Relaxed structures: Zn0.5Cd0.5Se/Zn0.4375Cd0.1875Mg0.375S on Zn0.75Cd0.25Se(001)

Each layer is strained to the substrate's lattice, and an alloy is one quasirandom cell.

Bulk Zn0.4375Cd0.1875Mg0.375S, strained in its (001) plane (3 Cd, 6 Mg, 16 S and 7 Zn atoms), relaxed in r2SCAN+rVV10:
32
Lattice="8.1515 0 0 0 8.1515 0 0 0 10.5439" pbc="T T T"
Zn 0.012 8.087 0.641
Mg 0.006 4.132 0.661
Zn 4.061 4.141 0.679
Zn 4.063 8.092 0.663
S 2.099 4.194 1.95
S 6.047 4.204 1.932
S 2.036 8.038 1.88
S 6.115 8.022 1.862
Cd 6.086 2.01 3.237
Cd 2.066 2.014 3.25
Zn 2.063 6.143 3.261
Zn 6.09 6.141 3.255
S 8.147 6.117 4.47
S 4.084 6.184 4.536
S 0.002 2.038 4.703
S 4.074 1.973 4.77
Mg 4.079 4.135 5.932
Mg 8.149 4.137 5.926
Mg 0.001 8.092 5.924
Zn 4.083 8.086 5.929
S 2.108 8.027 7.21
S 6.053 8.135 7.218
S 6.114 4.087 7.289
S 2.039 4.197 7.275
Cd 2.065 2.011 8.604
Mg 6.085 2.01 8.601
Zn 2.065 6.137 8.595
Mg 6.086 6.139 8.602
S 0.063 6.175 9.838
S 4.01 6.115 9.912
S 8.095 1.973 10.013
S 4.127 2.041 10.083

A superlattice of the two layers (17 Cd, 7 Mg, 24 S, 24 Se and 24 Zn atoms), relaxed in r2SCAN:
96
Lattice="8.1515 0 0 0 8.1515 0 0 0 33.9176" pbc="T T T"
Cd 0.02 4.124 0.801
Cd 4.046 4.139 0.825
Zn 0.02 8.121 0.77
Cd 4.05 8.117 0.868
Se 6.249 0.059 2.287
Se 6.117 3.999 2.42
Se 1.897 8.121 2.375
Se 2.026 4.101 2.506
Zn 1.999 1.998 3.787
Zn 6.163 1.989 3.791
Zn 1.989 6.151 3.848
Cd 6.161 6.151 3.908
Se 4.076 1.916 5.118
Se 0.008 2.032 5.253
Se 3.945 6.221 5.299
Se 0.135 6.107 5.433
Zn 0.036 0.048 6.717
Zn 4.031 0.052 6.705
Zn 0.04 4.015 6.722
Cd 4.026 4.01 6.719
Se 6.11 0.009 8.02
Se 2.034 0.121 8.154
Se 6.227 4.08 8.153
Se 1.913 3.961 8.292
Zn 1.995 1.994 9.729
Cd 6.175 1.996 9.743
Cd 1.991 6.163 9.736
Cd 6.179 6.17 9.743
Se 3.965 2.034 11.153
Se 0.131 1.905 11.32
Se 4.083 6.1 11.314
Se 0.011 6.239 11.482
Cd 4.029 0.05 12.87
Zn 0.059 0.054 12.936
Cd 0.051 4.019 12.885
Cd 4.013 4.006 12.886
Se 6.206 0.16 14.343
Se 1.961 0.025 14.5
Se 6.106 3.918 14.459
Se 2.035 4.052 14.615
Cd 6.119 6.15 15.812
Zn 2.027 6.145 15.895
Zn 2.028 2.005 15.982
Zn 6.119 1.999 15.963
Se 3.99 6.128 17.345
Se 0.084 6.152 17.349
Se 4.078 2.02 17.377
Se 8.143 1.986 17.377
Zn 4.057 4.107 18.741
Mg 0.005 4.102 18.819
Zn 0.015 8.117 18.766
Zn 4.058 8.119 18.757
S 6.025 4.183 20.041
S 6.107 8.044 19.973
S 2.042 8.057 20.01
S 2.117 4.175 20.072
Cd 2.067 2.015 21.412
Cd 6.078 2.01 21.385
Zn 2.068 6.141 21.369
Zn 6.083 6.141 21.355
S 8.142 6.114 22.58
S 4.086 6.185 22.657
S 8.146 2.041 22.849
S 4.076 1.978 22.925
Mg 8.148 8.081 24.049
Mg 4.083 4.149 24.064
Mg 8.143 4.148 24.057
Zn 4.088 8.08 24.068
S 2.105 8.024 25.338
S 6.112 4.088 25.42
S 2.039 4.202 25.395
S 6.056 8.13 25.357
Cd 2.071 2.017 26.73
Mg 6.077 2.013 26.736
Zn 2.068 6.135 26.727
Mg 6.082 6.131 26.737
S 4.013 6.107 28.049
S 0.059 6.173 27.953
S 8.092 1.975 28.132
S 4.129 2.05 28.229
Mg 0.01 4.136 29.313
Zn 0.004 8.083 29.304
Zn 4.065 8.088 29.342
Zn 4.068 4.149 29.395
S 2.025 8.031 30.542
S 6.121 8.014 30.541
S 2.068 4.21 30.63
S 6.086 4.221 30.625
Cd 2.029 2.013 31.903
Cd 6.13 2.011 31.909
Zn 2.032 6.156 31.952
Zn 6.125 6.153 31.97
S 4.072 6.145 33.181
S 0.009 6.229 33.253
S 0.014 1.932 33.419
S 4.071 2.04 33.352
